Relaxed crystal structures

TlCrF3 (I4/mcm), relaxed in r2SCAN+U:
{"group": "I4/mcm", "cell": {"a": 6.192, "c": 8.02}, "sites": [["Tl", "4a", 0, 0, 0.25], ["Cr", "4d", 0, 0.5, 0], ["F", "4b", 0, 0.5, 0.25], ["F", "8h", 0.2253, 0.7253, 0]]}

Sr2CrF6 (I4/mmm), relaxed in r2SCAN+U:
{"group": "I4/mmm", "cell": {"a": 4.214, "c": 14.226}, "sites": [["Sr", "4e", 0, 0, 0.3386], ["Cr", "2a", 0, 0, 0], ["F", "4c", 0, 0.5, 0], ["F", "4d", 0, 0.5, 0.25], ["F", "4e", 0, 0, 0.1356]]}

K2MgCrF6 (P4/mmm), relaxed in HSE06:
{"group": "P4/mmm", "cell": {"a": 3.999, "c": 8.668}, "sites": [["K", "2h", 0.5, 0.5, 0.2675], ["Cr", "1a", 0, 0, 0], ["Mg", "1b", 0, 0, 0.5], ["F", "2f", 0, 0.5, 0], ["F", "2e", 0, 0.5, 0.5], ["F", "2g", 0, 0, 0.2703]]}

K2MgCrF6 (I4/mmm), relaxed in r2SCAN+U:
{"group": "I4/mmm", "cell": {"a": 5.624, "c": 8.617}, "sites": [["K", "4d", 0, 0.5, 0.25], ["Cr", "2a", 0, 0, 0], ["Mg", "2b", 0, 0, 0.5], ["F", "8h", 0.2499, 0.2499, 0], ["F", "4e", 0, 0, 0.2731]]}

K2MgCrF6 (P4/mbm), relaxed in r2SCAN+U:
{"group": "P4/mbm", "cell": {"a": 5.781, "c": 8.125}, "sites": [["K", "4e", 0, 0, 0.2544], ["Cr", "2d", 0, 0.5, 0], ["Mg", "2c", 0, 0.5, 0.5], ["F", "4f", 0, 0.5, 0.2593], ["F", "4g", 0.2376, 0.7376, 0], ["F", "4h", 0.25, 0.75, 0.5]]}

Rb2MgCrF6 (P4/mbm), relaxed in r2SCAN+U:
{"group": "P4/mbm", "cell": {"a": 5.905, "c": 8.173}, "sites": [["Rb", "4e", 0, 0, 0.2516], ["Cr", "2d", 0, 0.5, 0], ["Mg", "2c", 0, 0.5, 0.5], ["F", "4f", 0, 0.5, 0.2578], ["F", "4g", 0.234, 0.734, 0], ["F", "4h", 0.2501, 0.7501, 0.5]]}
